Relaxed structures from a DFT study of these cases:
- W on Ga's site with added H near the interface of amorphous Al2O3 on amorphous InGa3Zn2O8
- W on Ga's site near the interface of amorphous Al2O3 on amorphous InGa3Zn2O8

They can include metastable forms and reference structures, such as a clean host or a free molecule. Learned potentials proposed many of the starting structures, and made any amorphous part.

A periodic cell (Al52Ga29In10O158WZn20, net moment 3 μB), relaxed in HSE06:
270
Lattice="11 0 0 0 11 0 0 0 25.3497" pbc="T T T"
Ga 8.349 3.907 0.213
O 7.848 9.356 0.208
O 0.261 9.892 0.264
In 2.511 3.89 0.416
Zn 7.512 0.299 0.685
Zn 3.578 0.658 0.662
O 5.583 7.192 0.683
Ga 5.527 5.242 0.944
Ga 9.567 9.072 0.902
Ga 3.438 7.334 0.983
O 3.672 5.461 1.118
O 8.94 5.463 1.116
O 5.782 3.173 1.2
In 10.965 6.178 1.204
O 1.503 7.709 1.162
O 8.956 2.824 1.593
Zn 10.901 2.864 1.635
O 0.33 0.979 1.728
O 2.958 2.277 1.66
O 3.266 10.094 1.733
Zn 1.417 9.679 1.877
O 8.958 10.524 2.129
O 6.253 0.325 2.18
O 0.746 4.459 2.284
O 9.847 7.777 2.288
Ga 6.008 2.068 2.608
Zn 8.274 6.37 2.733
O 5.967 5.512 2.78
O 3.922 7.8 2.772
Ga 10.266 0.372 3.113
O 7.237 7.963 3.115
Zn 8.661 3.596 3.29
Ga 2.79 1.982 3.442
Ga 5.598 7.274 3.38
Ga 3.827 9.842 3.447
In 7.267 9.977 3.445
O 0.345 9.818 3.58
O 4.614 2.514 3.842
O 0.931 6.711 3.831
Zn 4.739 4.553 3.875
Ga 10.687 8.048 3.916
O 7.228 2.393 3.965
Ga 1.228 4.8 4.028
O 2.845 0.319 4.136
O 9.944 1.806 4.278
O 8.673 5.194 4.268
Zn 2.769 7.111 4.291
O 5.398 9.678 4.369
O 1.701 2.926 4.537
O 3.061 5.184 4.608
O 8.562 10.637 4.965
O 2.931 8.883 5.05
Zn 1.562 10.302 5.113
Ga 8.261 1.478 5.241
O 5.135 7.16 5.21
Ga 5.448 2.432 5.543
O 5.88 4.239 5.588
O 10.011 7.952 5.591
Zn 10.681 2.879 5.83
O 0.461 4.687 5.759
Ga 4.593 8.804 5.962
O 6.579 1.117 6.15
In 7.795 4.949 6.159
O 8.718 2.83 6.518
In 2.378 3.861 6.471
Zn 4.772 5.758 6.457
Zn 10.713 6.299 6.578
In 9.18 9.523 6.646
O 4.003 2.452 6.705
O 0.498 10.271 6.686
O 4.632 10.419 6.973
O 7.181 8.976 7.292
O 0.936 2.465 7.425
O 9.132 5.712 7.459
O 1.224 7.072 7.543
W 6.482 10.734 7.599
O 3.46 5.119 7.685
O 6.266 5.863 7.714
Zn 1.451 0.588 7.761
O 4.222 8.062 7.836
Ga 0.807 8.767 7.832
O 8.585 0.198 8.088
Ga 4.389 1.994 8.425
In 8.073 2.333 8.548
O 10.073 8.98 8.563
Ga 3.856 9.806 8.64
Zn 2.802 6.666 8.706
O 3.172 0.725 8.85
O 6.114 1.368 8.751
In 6.159 7.698 8.8
O 2.027 9.562 8.887
Ga 5.555 4.798 9.129
Ga 0.394 2.751 9.203
Zn 8.828 5.198 9.276
O 7.207 4.036 9.381
O 5.669 9.861 9.395
O 0.227 0.849 9.621
O 9.704 3.267 9.56
O 4.446 3.348 9.655
Ga 9.566 10.907 9.765
O 1.6 3.969 9.875
O 4.88 6.295 10.016
O 7.778 7.292 10.011
Ga 9.479 7.953 9.991
Zn 1.933 0.069 10.35
O 10.123 6.296 10.361
Zn 6.35 0.403 10.602
O 8.261 1.069 10.559
O 2.16 6.915 10.681
Ga 3.059 3.368 10.865
O 9.748 9.504 11.056
In 0.737 5.418 11.235
O 3.049 9.799 11.286
O 2.431 1.739 11.502
In 9.187 2.641 11.707
Zn 7.808 6.314 11.798
Ga 4.399 6.389 11.808
Ga 2.212 8.317 11.921
O 5.333 1.054 12.1
O 0.008 3.57 12.108
O 3.566 4.668 12.081
O 8.235 4.486 12.202
O 6.052 6.948 12.437
Zn 3.697 0.151 12.528
O 10.308 1.079 12.848
Ga 1.085 1.532 12.82
Ga 9.851 9.115 12.898
O 3.488 7.503 13.027
O 8.496 7.85 13.011
O 0.642 8.35 13.013
O 0.686 5.667 13.334
O 2.003 0.042 13.51
Ga 6.213 1.873 13.457
O 8.055 2.118 13.646
Ga 6.741 8.259 13.578
O 6.02 3.68 13.72
Zn 4.146 4.141 13.806
O 6.568 10.053 13.814
Al 0.177 4.079 13.878
Al 7.855 4.098 13.874
O 1.393 2.792 14.059
Al 0.74 7.091 14.305
O 9.727 10.037 14.482
Ga 9.464 0.957 14.605
O 9.559 4.038 14.63
O 7.519 5.614 14.831
Al 3.768 7.521 14.869
O 4.227 5.723 15.041
O 5.799 7.625 15.13
O 3.429 9.325 15.123
O 5.539 1.372 15.154
Al 2.061 10.483 15.16
O 2.12 6.833 15.312
O 10.364 7.302 15.351
Al 6.499 10.853 15.352
O 3.336 3.448 15.537
Al 5.9 5.805 15.654
Al 8.807 6.508 15.748
Al 1.523 2.527 15.834
O 8.087 0.397 15.933
O 10.581 1.923 15.905
O 0.869 4.31 15.88
Al 2.565 5.149 15.875
Al 9.996 9.009 15.982
O 0.735 9.662 16.044
O 2.342 0.968 16.055
O 8.312 8.224 16.121
Al 4.835 2.715 16.196
Al 9.867 3.58 16.401
O 5.864 4.142 16.511
O 5.791 9.808 16.555
Al 6.647 8.222 16.768
Al 4.126 9.37 16.772
O 8.169 2.895 16.979
O 9.059 5.203 16.957
O 4.101 7.654 17.025
O 6.746 6.384 17.205
Al 7.388 4.446 17.379
Al 8.049 1.233 17.495
O 2.656 5.312 17.62
O 4.398 1.958 17.683
O 2.963 10.216 17.658
O 1.643 2.586 17.775
Al 1.22 9.641 17.775
Al 2.775 1.043 17.923
O 10.276 9.14 18.094
O 10.431 3.496 18.202
Al 2.933 6.984 18.156
O 1.484 7.978 18.249
Al 1.279 4.353 18.349
O 6.629 0.631 18.351
O 9.463 0.843 18.482
Al 0.025 1.823 18.523
O 6.935 8.541 18.497
O 0.99 0.232 18.576
O 0.218 5.754 18.599
Al 9.561 5.085 18.955
Al 7.343 6.841 18.958
Al 10.842 7.457 18.964
O 7.604 4.8 19.101
O 9.09 6.887 19.095
Al 5.228 1.561 19.225
Al 9.557 10.276 19.335
Al 6.468 10.067 19.414
O 4.798 9.37 19.63
O 3.484 0.949 19.677
O 3.552 6.805 19.778
O 6.055 2.918 20.139
O 1.973 4.26 20.073
O 6.049 6.447 20.11
O 0.571 1.913 20.239
O 8.069 10.119 20.221
Al 1.081 0.168 20.469
Al 6.231 4.704 20.534
O 5.8 0.469 20.633
Al 4.994 7.848 20.622
O 2.188 9.754 20.587
O 9.876 4.712 20.673
O 0.274 7.509 20.683
Al 3.863 10.477 20.672
Al 3.033 5.505 20.825
O 10.54 10.333 20.761
Al 1.396 3.042 21.242
O 4.452 4.598 21.392
Al 6.662 1.823 21.486
Al 0.134 5.834 21.532
Al 1.815 8.162 21.527
O 6.343 8.639 21.554
O 1.889 6.262 21.924
O 3.68 8.218 21.871
Al 7.708 9.598 21.878
O 8.337 2.354 21.966
O 7.271 4.879 22.035
Al 8.959 4.224 22.14
O 1.089 0.417 22.264
O 2.764 2.453 22.255
O 0.496 3.989 22.386
O 3.995 10.94 22.475
Al 10.715 10.184 22.578
Al 4.212 3.386 22.661
O 9.187 9.062 22.703
O 7.196 0.115 22.842
O 5.7 2.45 22.846
O 9.861 6.031 22.761
Al 2.561 0.826 23.035
O 0.905 8.841 23.028
Al 6.645 5.768 23.439
O 5.083 6.41 23.397
Al 8.529 1.379 23.458
Al 9.32 7.476 23.529
Al 4.282 7.922 23.472
Al 5.461 10.818 23.501
O 10.022 0.478 23.86
O 9.316 3.756 23.932
O 7.649 7.117 24.017
Al 0.081 3.96 24.057
O 5.46 9.154 24.112
O 4.097 3.478 24.42
O 2.958 8.028 24.628
O 2.142 0.542 24.684
Al 5.75 2.588 24.768
O 6.678 4.589 24.827
Al 1.125 8.393 24.767
O 5.169 0.855 24.897
O 7.573 1.912 24.859
O 0.968 5.145 24.987
O 10.338 7.704 24.964
Al 6.636 8.193 25.036
O 0.549 2.584 25.056
Al 0.432 0.744 25.208

A periodic cell (Al52Ga29HIn10O158WZn20, charge +4), relaxed in r2SCAN:
271
Lattice="11 0 0 0 11 0 0 0 25.3497" pbc="T T T"
O 7.789 9.364 0.24
O 0.257 9.942 0.249
Ga 8.311 3.858 0.305
Zn 7.198 0.235 0.446
Zn 3.56 0.823 0.516
In 2.463 3.928 0.476
Ga 5.494 5.216 0.915
O 5.675 7.221 0.853
Ga 9.567 9.111 0.881
Ga 3.317 7.391 0.996
O 8.963 5.423 1.143
O 3.656 5.533 1.139
O 5.806 3.126 1.206
In 10.976 6.184 1.197
O 1.457 7.787 1.178
O 3.328 10.116 1.379
O 3.029 2.302 1.681
O 8.923 2.779 1.695
Zn 10.871 2.851 1.737
O 0.412 0.974 1.783
Zn 1.484 9.851 1.851
O 9.017 10.538 2.105
O 6.091 0.221 2.16
O 0.848 4.415 2.282
O 9.863 7.768 2.282
Ga 6.01 2.013 2.605
O 5.99 5.426 2.747
O 3.929 7.986 2.746
Zn 8.359 6.349 2.8
Ga 4.227 10.1 2.927
Ga 5.63 7.241 3.05
Ga 10.311 0.343 3.151
O 7.291 7.928 3.173
In 7.399 9.946 3.34
Ga 2.839 1.902 3.438
Zn 8.636 3.586 3.364
O 0.449 9.806 3.588
O 1.101 6.654 3.734
Ga 10.87 8 3.811
O 2.97 0.14 3.921
O 4.655 2.452 3.886
Zn 4.827 4.489 3.897
O 7.2 2.256 4.045
Ga 1.364 4.764 4.03
O 10.034 1.855 4.265
O 8.663 5.159 4.34
Zn 2.88 7.143 4.314
O 5.461 9.871 4.266
O 1.801 2.837 4.583
O 3.182 5.146 4.676
O 8.757 10.651 4.822
O 5.168 7.21 5.018
Zn 1.759 10.174 5.084
Ga 8.404 1.447 5.247
Ga 5.601 2.361 5.542
O 10.208 7.822 5.489
O 2.848 8.658 5.523
Ga 4.638 8.886 5.591
O 5.932 4.191 5.665
Zn 10.792 2.884 5.837
O 0.631 4.657 5.788
O 6.702 0.974 6.252
In 7.793 5.013 6.275
Zn 4.803 5.865 6.303
In 9.455 9.472 6.392
O 8.846 2.763 6.521
In 2.549 3.742 6.477
Zn 10.85 6.247 6.585
O 4.137 2.265 6.727
O 0.609 10.205 6.681
O 7.361 9.134 6.844
O 4.877 10.142 6.991
O 1.062 2.433 7.501
O 9.246 5.739 7.452
O 6.24 6.117 7.607
W 6.519 10.533 7.564
O 3.702 5.051 7.695
O 1.291 7 7.696
O 8.612 0.204 7.831
Ga 0.807 8.697 7.906
Zn 1.332 0.492 7.959
O 9.98 8.896 8.386
Ga 4.469 1.782 8.46
In 8.191 2.296 8.519
O 4.135 8.116 8.528
H 9.051 10.644 8.495
O 6.226 1.191 8.742
Ga 5.433 4.718 8.823
Zn 2.85 6.532 8.783
O 3.305 0.433 8.886
O 7.178 4.052 8.855
In 6.08 7.582 9.105
Ga 0.47 2.913 9.233
Zn 8.872 5.296 9.262
Ga 3.452 9.548 9.318
O 1.605 9.615 9.253
O 6.391 9.811 9.31
O 9.733 3.391 9.537
O 4.49 3.198 9.606
O 0.368 1.022 9.724
O 1.681 4.167 9.835
Ga 9.524 8.026 9.929
O 7.879 7.188 9.979
O 4.96 6.016 10.069
O 10.259 6.415 10.326
O 8.393 1.161 10.509
Zn 2.189 0.325 10.595
Zn 6.511 0.44 10.656
Ga 10.032 0.261 10.808
Ga 3.137 3.482 10.815
O 2.391 6.965 10.794
O 9.777 9.476 11.147
O 3.321 9.761 11.242
In 0.824 5.55 11.301
O 2.453 1.946 11.504
In 9.184 2.871 11.682
Ga 4.26 6.432 11.778
Zn 7.706 6.397 11.804
Ga 2.254 8.411 12.039
O 5.383 0.899 12.097
O 10.934 3.803 12.104
O 3.529 4.705 12.111
O 8.073 4.563 12.15
O 5.946 7.186 12.242
O 10.464 1.05 12.414
Ga 1.244 1.469 12.841
O 0.642 8.378 13.025
Ga 9.832 9.02 12.992
O 3.466 7.532 13.123
O 8.393 7.874 13.056
Zn 4.21 10.468 13.121
Ga 6.206 1.835 13.427
O 0.832 5.727 13.411
O 2.079 10.942 13.397
O 8.106 2.045 13.571
Ga 6.626 8.273 13.594
O 6.02 3.641 13.693
Zn 4.16 4.186 13.808
Al 0.149 4.169 13.894
Al 7.777 4.183 13.856
O 6.251 10.06 13.854
O 1.228 2.763 14.032
Al 0.794 7.164 14.372
O 9.651 10.127 14.463
O 9.476 4.112 14.578
Ga 9.256 0.969 14.746
O 7.427 5.683 14.788
O 3.549 9.462 14.832
Al 3.783 7.672 15.018
O 5.429 1.397 15.114
O 4.176 5.777 15.051
Al 2.144 10.482 15.15
O 5.767 7.653 15.162
O 10.313 7.356 15.273
Al 6.269 10.853 15.444
O 3.264 3.481 15.473
O 2.112 6.957 15.457
Al 5.833 5.84 15.687
Al 8.769 6.534 15.69
Al 1.476 2.579 15.789
O 0.804 4.353 15.796
Al 2.525 5.196 15.827
O 10.44 1.943 15.861
O 0.732 9.646 15.943
O 7.899 0.381 15.963
O 2.277 1.029 15.966
Al 9.961 9.046 15.999
O 8.279 8.25 16.098
Al 4.752 2.748 16.17
Al 9.763 3.606 16.371
O 5.798 4.165 16.489
O 5.702 9.781 16.671
Al 6.65 8.241 16.782
O 8.978 5.23 16.917
O 8.079 2.903 16.952
O 4.019 7.722 17.068
O 6.679 6.404 17.227
Al 7.313 4.457 17.385
Al 7.937 1.25 17.53
O 2.881 10.261 17.471
O 2.609 5.276 17.583
Al 4.296 9.35 17.618
O 4.337 1.98 17.658
O 1.568 2.613 17.713
Al 1.165 9.66 17.683
Al 2.698 1.08 17.846
O 10.213 9.177 17.998
Al 2.804 6.947 18.101
O 10.364 3.525 18.159
Al 1.227 4.361 18.337
O 1.427 8.03 18.26
O 6.547 0.628 18.4
O 9.408 0.874 18.428
O 0.935 0.243 18.507
Al 10.959 1.847 18.485
O 0.184 5.788 18.537
O 6.89 8.542 18.535
Al 9.53 5.107 18.922
Al 7.302 6.831 18.979
Al 10.795 7.478 18.958
O 7.561 4.804 19.105
O 9.05 6.909 19.083
Al 5.16 1.582 19.22
Al 9.541 10.319 19.289
O 4.649 9.385 19.402
O 3.371 0.96 19.625
Al 6.459 10.028 19.553
O 3.492 6.803 19.717
O 1.918 4.279 20.058
O 6.008 6.439 20.142
O 0.525 1.929 20.185
O 6.022 2.871 20.185
O 8.086 10.264 20.235
Al 1.08 0.18 20.399
Al 6.193 4.67 20.549
Al 4.909 7.819 20.521
O 5.617 0.419 20.62
O 9.87 4.753 20.639
O 2.197 9.761 20.573
O 0.232 7.508 20.681
O 10.558 10.298 20.695
Al 3.842 10.55 20.668
Al 2.994 5.51 20.807
Al 1.345 3.042 21.216
O 6.276 8.849 21.226
O 4.422 4.635 21.41
Al 0.115 5.843 21.534
Al 1.777 8.184 21.507
Al 6.639 1.726 21.557
O 3.699 8.192 21.831
O 8.327 2.393 21.94
O 1.869 6.279 21.925
Al 7.681 9.679 21.864
O 7.255 4.894 22.034
Al 8.944 4.243 22.079
O 1.043 0.464 22.195
O 2.738 2.491 22.228
O 0.441 3.97 22.384
Al 10.685 10.234 22.531
O 3.913 10.938 22.494
O 7.042 0.142 22.748
Al 4.173 3.42 22.683
O 9.139 9.096 22.694
O 9.839 5.989 22.8
O 5.669 2.491 22.859
Al 2.495 0.872 22.988
O 0.874 8.884 23.004
Al 6.642 5.75 23.449
O 5.076 6.398 23.542
Al 9.306 7.491 23.506
Al 4.227 7.885 23.46
Al 5.401 10.78 23.457
Al 8.762 1.773 23.552
O 10.047 0.577 23.865
O 9.297 3.622 23.937
O 7.631 7.127 23.987
O 5.458 9.1 24.044
Al 0.071 3.996 24.069
O 4.069 3.47 24.466
O 2.092 0.646 24.64
O 2.907 8.02 24.604
Al 5.761 2.609 24.74
O 6.678 4.58 24.846
Al 1.086 8.447 24.751
O 5.26 0.816 24.896
O 7.573 1.963 24.871
O 0.963 5.209 24.961
O 10.305 7.742 24.954
Al 6.618 8.166 25.033
O 0.508 2.651 25.142
Al 0.407 0.794 25.22

A periodic cell (Al52Ga29HIn10O158WZn20, charge +4), relaxed in r2SCAN:
271
Lattice="11 0 0 0 11 0 0 0 25.3497" pbc="T T T"
Ga 8.341 3.81 0.217
O 7.843 9.356 0.203
O 0.231 9.916 0.219
In 2.486 3.908 0.422
Zn 7.514 0.298 0.59
Zn 3.578 0.738 0.596
Ga 5.532 5.155 0.886
O 5.869 7.16 0.861
Ga 9.573 9.06 0.869
Ga 3.2 7.315 1.001
O 3.69 5.51 1.106
In 10.915 6.138 1.148
O 5.782 3.144 1.189
O 8.925 5.369 1.169
O 1.388 7.741 1.175
O 8.931 2.73 1.644
O 3.243 10.136 1.606
O 2.986 2.306 1.664
Zn 10.893 2.844 1.694
O 0.378 0.947 1.754
Zn 1.377 9.943 1.831
O 6.304 0.339 2.108
O 9.01 10.521 2.078
O 0.783 4.442 2.294
O 9.851 7.743 2.286
Ga 6.013 2.048 2.599
O 6.029 5.41 2.736
O 3.951 7.863 2.669
Zn 8.351 6.364 2.797
Ga 5.695 7.253 2.81
Ga 10.264 0.363 3.137
Zn 8.635 3.617 3.265
O 7.291 7.935 3.29
Ga 3.823 9.899 3.291
In 7.335 9.972 3.323
Ga 2.812 1.999 3.433
O 0.386 9.829 3.606
O 1.146 6.7 3.792
Ga 10.877 8.002 3.799
O 4.643 2.509 3.867
Zn 4.849 4.551 3.905
Ga 1.317 4.816 4.026
O 2.83 0.319 4.083
O 7.18 2.345 4.072
O 5.42 9.936 4.231
O 10.016 1.867 4.259
O 8.718 5.151 4.308
Zn 2.981 7.085 4.287
O 1.736 2.92 4.57
O 3.179 5.13 4.681
O 8.718 10.679 4.815
O 2.995 8.913 4.979
O 5.107 7.196 5.076
Zn 1.625 10.282 5.132
Ga 8.383 1.486 5.225
Ga 5.586 2.4 5.515
O 10.2 7.849 5.485
Ga 4.747 8.887 5.595
O 5.934 4.227 5.694
Zn 10.776 2.964 5.769
O 0.61 4.735 5.806
O 6.667 0.993 6.239
In 7.827 5.025 6.204
In 2.547 3.812 6.441
Zn 4.827 5.867 6.368
In 9.402 9.472 6.37
O 8.825 2.801 6.515
Zn 10.847 6.314 6.619
O 4.118 2.309 6.708
O 7.312 9.146 6.836
O 0.619 10.211 6.767
O 4.841 10.153 6.982
O 9.219 5.77 7.447
O 1.051 2.535 7.464
W 6.487 10.57 7.543
O 3.679 5.073 7.725
O 6.262 6.086 7.672
O 1.316 7.114 7.686
O 8.572 0.225 7.807
Zn 1.35 0.642 7.813
Ga 0.747 8.762 8.048
Ga 4.426 1.801 8.434
O 9.912 8.936 8.398
In 8.184 2.334 8.505
O 4.093 8.146 8.488
H 9.014 10.665 8.47
O 6.192 1.219 8.72
O 3.229 0.427 8.784
Zn 2.836 6.543 8.811
Ga 5.425 4.721 8.88
O 7.155 4.037 9.032
In 6.038 7.606 9.093
Ga 0.445 2.968 9.198
Zn 8.799 5.314 9.252
Ga 3.435 9.562 9.33
O 6.358 9.84 9.299
O 9.722 3.432 9.529
O 1.568 9.55 9.469
O 0.332 1.052 9.594
O 4.448 3.194 9.606
O 1.673 4.163 9.876
Ga 9.469 8.037 9.937
O 7.83 7.209 9.985
O 4.894 6.055 10.071
O 10.245 6.431 10.27
Zn 2.061 0.335 10.455
O 8.441 1.171 10.472
Zn 6.562 0.475 10.607
Ga 10.068 0.247 10.744
Ga 3.121 3.459 10.85
O 2.381 6.961 10.857
O 9.754 9.477 11.128
O 3.388 9.789 11.229
In 0.758 5.543 11.299
O 2.534 1.847 11.49
In 9.184 2.859 11.675
Ga 4.202 6.443 11.795
Zn 7.675 6.439 11.803
O 5.475 1.045 12.035
Ga 2.243 8.473 12.037
O 10.964 3.717 12.091
O 8.166 4.631 12.144
O 3.544 4.682 12.146
O 5.902 7.143 12.277
O 10.639 0.887 12.352
Ga 1.36 1.357 12.848
Zn 4.28 10.664 12.874
O 8.332 7.965 13.02
O 0.63 8.388 13.042
Ga 9.817 9.058 12.982
O 3.472 7.64 13.148
O 8.206 1.848 13.444
Ga 6.323 1.872 13.425
O 0.709 5.701 13.387
O 2.298 10.855 13.449
Ga 6.561 8.285 13.59
O 6.149 3.672 13.693
Zn 4.258 4.156 13.814
Al 7.833 4.339 13.845
O 6.079 10.077 13.806
Al 0.157 4.086 13.888
O 1.235 2.656 14.031
Al 0.737 7.124 14.366
O 9.688 10.12 14.481
O 9.464 4.009 14.56
Ga 9.288 0.945 14.757
O 7.461 5.776 14.794
O 4.21 5.744 15.02
Al 3.75 7.561 14.99
O 5.466 1.44 15.085
O 5.755 7.674 15.175
Al 2.126 10.45 15.196
O 10.294 7.358 15.317
O 3.491 9.341 15.264
O 2.093 6.861 15.392
Al 6.279 10.88 15.397
O 3.289 3.453 15.453
O 0.811 4.295 15.747
Al 5.851 5.873 15.713
Al 1.464 2.519 15.807
Al 2.523 5.138 15.83
Al 8.738 6.589 15.807
O 7.901 0.384 15.937
O 10.463 1.909 15.88
O 2.299 0.984 16.005
Al 9.977 9.056 16.034
O 0.727 9.659 15.999
O 8.279 8.319 16.13
Al 4.769 2.754 16.191
Al 9.761 3.571 16.38
O 5.812 4.188 16.496
O 5.745 9.82 16.648
Al 6.657 8.28 16.834
O 8.993 5.194 16.904
O 8.075 2.877 16.951
Al 4.114 9.337 16.995
O 4.076 7.599 17.068
O 6.758 6.43 17.212
Al 7.333 4.436 17.399
Al 7.931 1.227 17.531
O 2.613 5.254 17.581
O 4.331 1.972 17.66
O 1.57 2.597 17.727
O 2.873 10.252 17.659
Al 1.161 9.646 17.763
Al 2.7 1.066 17.913
O 10.233 9.159 18.037
Al 2.852 6.925 18.143
O 10.351 3.489 18.164
O 1.438 7.976 18.22
O 6.536 0.634 18.39
O 9.395 0.844 18.433
Al 1.265 4.331 18.383
O 0.916 0.247 18.547
Al 10.942 1.827 18.525
O 0.199 5.733 18.567
O 6.94 8.553 18.56
Al 9.54 5.067 18.954
Al 7.328 6.843 18.998
Al 10.825 7.435 18.959
O 7.573 4.805 19.107
O 9.079 6.878 19.066
Al 5.15 1.571 19.223
Al 9.521 10.293 19.314
O 4.691 9.373 19.509
Al 6.415 10.034 19.528
O 3.389 0.977 19.67
O 3.491 6.783 19.758
O 5.991 2.918 20.133
O 1.966 4.246 20.08
O 6.007 6.455 20.122
O 0.524 1.924 20.219
O 8.056 10.234 20.237
Al 1.069 0.171 20.438
Al 6.183 4.702 20.544
Al 4.916 7.855 20.543
O 5.68 0.46 20.649
O 2.171 9.742 20.578
O 9.866 4.701 20.662
O 0.258 7.482 20.673
O 10.537 10.309 20.719
Al 3.834 10.501 20.652
Al 3.007 5.503 20.85
Al 1.38 3.015 21.244
O 4.44 4.641 21.443
O 6.293 8.785 21.366
Al 6.613 1.809 21.475
Al 0.127 5.807 21.541
Al 1.791 8.153 21.518
O 8.3 2.361 21.918
O 3.681 8.162 21.867
Al 7.7 9.639 21.866
O 7.246 4.883 22.021
O 1.869 6.258 21.951
Al 8.929 4.205 22.115
O 1.064 0.434 22.234
O 2.761 2.448 22.252
O 0.491 3.973 22.384
Al 10.697 10.194 22.54
O 3.951 10.896 22.485
Al 4.186 3.397 22.68
O 9.166 9.068 22.677
O 7.166 0.132 22.835
O 5.679 2.464 22.841
O 9.858 5.998 22.771
Al 2.537 0.82 23.018
O 0.879 8.849 23.009
Al 8.532 1.422 23.421
Al 6.641 5.743 23.443
Al 9.317 7.472 23.479
Al 4.238 7.9 23.491
Al 5.433 10.785 23.488
O 5.087 6.414 23.608
O 10.006 0.501 23.832
O 9.296 3.711 23.914
Al 0.058 3.965 24.048
O 7.649 7.114 23.951
O 5.458 9.111 24.096
O 4.091 3.486 24.448
O 2.907 8.03 24.64
O 2.107 0.589 24.673
Al 5.751 2.577 24.739
Al 1.073 8.419 24.75
O 7.579 1.936 24.842
O 6.69 4.541 24.806
O 5.186 0.841 24.88
O 10.299 7.699 24.945
O 0.969 5.166 24.956
Al 6.667 8.168 25.001
O 0.497 2.612 25.105
Al 0.391 0.775 25.167
